Relaxed surfaces of La4Ir11 (P-3m1)

Miller indices refer to the conventional cell with roughly a = 5.4 Å, c = 11.1 Å. A slab's termination, or an adsorbate's site, needn't be the most stable one. Unless it was free, the lattice is the bulk crystal's, which may come from another functional.

A (0001) slab (11 Ir and 4 La atoms), relaxed in RPBE with the first 7 atoms held:
15
Lattice="5.5627 0 0 -2.7814 4.8175 0 0 0 25.5179" pbc="T T F"
Ir 0 3.212 6.683
La 0 0 6.951
Ir 2.781 0.035 8.706
Ir 1.421 2.391 8.706
Ir 4.142 2.391 8.706
La 0 0 10.429
Ir 2.781 1.606 10.918
La 0 3.212 11.83
Ir 1.452 0.838 13.143
Ir 4.111 0.838 13.143
Ir 2.781 3.141 13.143
Ir 0 1.695 15.173
Ir -1.313 3.97 15.173
Ir 1.313 3.97 15.173
La 2.781 1.606 16.25

A (0001) slab (11 Ir and 4 La atoms), relaxed in RPBE with the first 8 atoms held:
15
Lattice="5.5627 0 0 -2.7814 4.8175 0 0 0 25.5179" pbc="T T F"
La 2.781 1.606 6.779
Ir 0 1.694 7.853
Ir -1.314 3.97 7.853
Ir 1.314 3.97 7.853
Ir 1.445 0.834 9.89
Ir 4.118 0.834 9.89
Ir 2.781 3.149 9.89
La 0 3.212 11.155
Ir 2.781 1.606 12.106
La 0 0 12.595
Ir 2.781 0.034 14.317
Ir 1.42 2.392 14.317
Ir 4.142 2.392 14.317
La 0 0 16.07
Ir 0 3.212 16.341

A (0001) slab with N added as an adsorbate (33 Ir, 12 La and 1 N atoms), relaxed in RPBE with the first 21 atoms held:
46
Lattice="0 9.6349 0 -8.3441 4.8175 0 0 0 25.5179" pbc="T T F"
Ir -5.563 3.212 6.683
Ir 0 3.212 6.683
Ir -2.781 8.029 6.683
La 0 0 6.951
La -2.781 4.817 6.951
La -5.563 9.635 6.951
Ir -4.142 2.391 8.706
Ir -1.421 2.391 8.706
Ir -5.563 4.853 8.706
Ir 0 4.853 8.706
Ir -6.923 7.209 8.706
Ir -4.203 7.209 8.706
Ir -1.36 7.209 8.706
Ir -2.781 9.67 8.706
Ir -6.984 12.026 8.706
La 0 0 10.429
La -2.781 4.817 10.429
La -5.563 9.635 10.429
Ir -2.781 1.606 10.918
Ir -5.563 6.423 10.918
Ir 0 6.423 10.918
La -5.563 3.212 11.82
La 0 3.212 11.809
La -2.781 8.029 11.809
Ir -2.789 3.142 13.122
Ir -6.889 5.649 13.122
Ir -4.237 5.649 13.122
Ir -7.01 10.48 13.122
Ir -4.115 10.48 13.122
Ir -8.336 12.776 13.122
Ir -1.44 0.831 13.152
Ir -1.341 5.649 13.152
Ir -5.563 7.972 13.152
Ir -1.33 3.927 15.182
Ir -7.006 4.045 15.209
Ir -4.12 4.045 15.209
Ir -8.298 6.52 15.182
Ir -2.827 6.52 15.182
Ir -1.452 8.744 15.182
Ir -7.06 8.823 15.182
Ir -4.065 8.823 15.182
Ir -5.563 11.181 15.209
N -5.563 3.212 16.247
La -2.656 1.533 16.272
La -0.125 6.351 16.272
La -5.563 6.568 16.272

A (0001) slab with N added as an adsorbate (33 Ir, 12 La and 1 N atoms), relaxed in RPBE with the first 24 atoms held:
46
Lattice="0 9.6349 0 -8.3441 4.8175 0 0 0 25.5179" pbc="T T F"
La -2.781 1.606 6.779
La -5.563 6.423 6.779
La 0 6.423 6.779
Ir 0 1.694 7.853
Ir -6.877 3.97 7.853
Ir -4.249 3.97 7.853
Ir -1.314 3.97 7.853
Ir -2.781 6.512 7.853
Ir -7.03 8.788 7.853
Ir -4.095 8.788 7.853
Ir -1.467 8.788 7.853
Ir -5.563 11.329 7.853
Ir -1.445 0.834 9.89
Ir -2.781 3.149 9.89
Ir -6.899 5.652 9.89
Ir -4.226 5.652 9.89
Ir -1.337 5.652 9.89
Ir -5.563 7.967 9.89
Ir 0 7.967 9.89
Ir -7.008 10.469 9.89
Ir -4.118 10.469 9.89
La -5.563 3.212 11.155
La 0 3.212 11.155
La -2.781 8.029 11.155
Ir -5.537 6.409 12.089
Ir -2.81 11.223 12.09
Ir -8.343 11.275 12.09
La -0.001 0.024 12.606
La -2.76 4.805 12.605
La -5.584 9.624 12.606
Ir -1.472 2.362 14.318
Ir -5.537 4.843 14.314
Ir 0 4.912 14.318
Ir -6.873 7.18 14.31
Ir -4.181 7.191 14.314
Ir -1.36 7.228 14.313
Ir -2.804 9.662 14.314
Ir -6.989 12.05 14.314
Ir -4.158 12.016 14.313
La -2.84 4.852 16.107
La 0 9.566 16.109
La -5.503 9.67 16.109
Ir -8.342 8.028 16.261
Ir -2.781 8.033 16.354
Ir -5.565 12.844 16.354
N -8.319 8.015 17.978

A (0001) slab with O added as an adsorbate (33 Ir, 12 La and 1 O atoms), relaxed in RPBE with the first 24 atoms held:
46
Lattice="0 9.6349 0 -8.3441 4.8175 0 0 0 25.5179" pbc="T T F"
La -2.781 1.606 6.779
La -5.563 6.423 6.779
La 0 6.423 6.779
Ir 0 1.694 7.853
Ir -6.877 3.97 7.853
Ir -4.249 3.97 7.853
Ir -1.314 3.97 7.853
Ir -2.781 6.512 7.853
Ir -7.03 8.788 7.853
Ir -4.095 8.788 7.853
Ir -1.467 8.788 7.853
Ir -5.563 11.329 7.853
Ir -1.445 0.834 9.89
Ir -2.781 3.149 9.89
Ir -6.899 5.652 9.89
Ir -4.226 5.652 9.89
Ir -1.337 5.652 9.89
Ir -5.563 7.967 9.89
Ir 0 7.967 9.89
Ir -7.008 10.469 9.89
Ir -4.118 10.469 9.89
La -5.563 3.212 11.155
La 0 3.212 11.155
La -2.781 8.029 11.155
Ir -2.703 1.56 12.095
Ir -5.588 6.413 12.086
Ir -0.004 6.451 12.086
La -2.779 4.807 12.587
La -5.552 9.638 12.587
La -8.335 4.812 12.682
Ir -1.494 2.481 14.313
Ir -0.002 4.831 14.299
Ir -5.473 4.888 14.297
Ir -1.379 7.13 14.344
Ir -4.185 7.221 14.299
Ir -6.864 7.264 14.344
Ir -2.895 9.689 14.313
Ir -6.969 11.93 14.297
Ir -4.14 2.39 14.393
La -2.821 4.824 16.072
La -5.588 9.666 16.072
Ir -5.773 3.333 16.275
Ir -8.339 7.985 16.327
Ir -2.741 8.047 16.327
La -0.063 0.037 16.376
O -6.784 3.917 17.754

A (0001) slab with O added as an adsorbate (33 Ir, 12 La and 1 O atoms), relaxed in RPBE with the first 24 atoms held:
46
Lattice="0 9.6349 0 -8.3441 4.8175 0 0 0 25.5179" pbc="T T F"
La -2.781 1.606 6.779
La -5.563 6.423 6.779
La 0 6.423 6.779
Ir 0 1.694 7.853
Ir -6.877 3.97 7.853
Ir -4.249 3.97 7.853
Ir -1.314 3.97 7.853
Ir -2.781 6.512 7.853
Ir -7.03 8.788 7.853
Ir -4.095 8.788 7.853
Ir -1.467 8.788 7.853
Ir -5.563 11.329 7.853
Ir -1.445 0.834 9.89
Ir -2.781 3.149 9.89
Ir -6.899 5.652 9.89
Ir -4.226 5.652 9.89
Ir -1.337 5.652 9.89
Ir -5.563 7.967 9.89
Ir 0 7.967 9.89
Ir -7.008 10.469 9.89
Ir -4.118 10.469 9.89
La -5.563 3.212 11.155
La 0 3.212 11.155
La -2.781 8.029 11.155
Ir -5.534 6.407 12.089
Ir 0 6.457 12.089
Ir -2.81 11.224 12.089
La 0 0.021 12.603
La -2.763 4.807 12.603
La -5.581 9.624 12.603
Ir -4.139 2.396 14.312
Ir -1.456 2.371 14.35
Ir -5.567 4.852 14.312
Ir 0 4.894 14.35
Ir -6.887 7.188 14.35
Ir -4.204 7.213 14.312
Ir -1.363 7.205 14.312
Ir -2.776 9.67 14.312
Ir -6.98 12.022 14.312
La -2.851 4.858 16.101
La 0.001 9.554 16.101
La -5.492 9.676 16.101
Ir -5.562 3.212 16.348
Ir 0.001 3.212 16.279
Ir -2.781 8.029 16.348
O -8.343 8.03 18.061

A (0001) slab (33 Ir and 12 La atoms), relaxed in RPBE with the first 24 atoms held:
45
Lattice="0 9.6349 0 -8.3441 4.8175 0 0 0 25.5179" pbc="T T F"
La -2.781 1.606 6.779
La -5.563 6.423 6.779
La 0 6.423 6.779
Ir 0 1.694 7.853
Ir -6.877 3.97 7.853
Ir -4.249 3.97 7.853
Ir -1.314 3.97 7.853
Ir -2.781 6.512 7.853
Ir -7.03 8.788 7.853
Ir -4.095 8.788 7.853
Ir -1.467 8.788 7.853
Ir -5.563 11.329 7.853
Ir -1.445 0.834 9.89
Ir -2.781 3.149 9.89
Ir -6.899 5.652 9.89
Ir -4.226 5.652 9.89
Ir -1.337 5.652 9.89
Ir -5.563 7.967 9.89
Ir 0 7.967 9.89
Ir -7.008 10.469 9.89
Ir -4.118 10.469 9.89
La -5.563 3.212 11.155
La 0 3.212 11.155
La -2.781 8.029 11.155
Ir -2.743 1.584 12.106
Ir -5.599 6.395 12.104
Ir -8.338 11.286 12.104
La -0.002 0.001 12.605
La -2.779 4.817 12.582
La -5.562 9.633 12.582
Ir -4.165 2.405 14.316
Ir -1.474 2.465 14.308
Ir 0 4.826 14.311
Ir -5.474 4.867 14.314
Ir -1.393 7.134 14.311
Ir -4.18 7.222 14.311
Ir -6.875 7.275 14.311
Ir -2.872 9.678 14.308
Ir -6.952 11.942 14.314
La 0.001 0 16.091
La -2.773 4.835 16.068
La -5.574 9.619 16.068
Ir 0 3.124 16.337
Ir -5.651 3.263 16.332
Ir -2.705 8.073 16.337
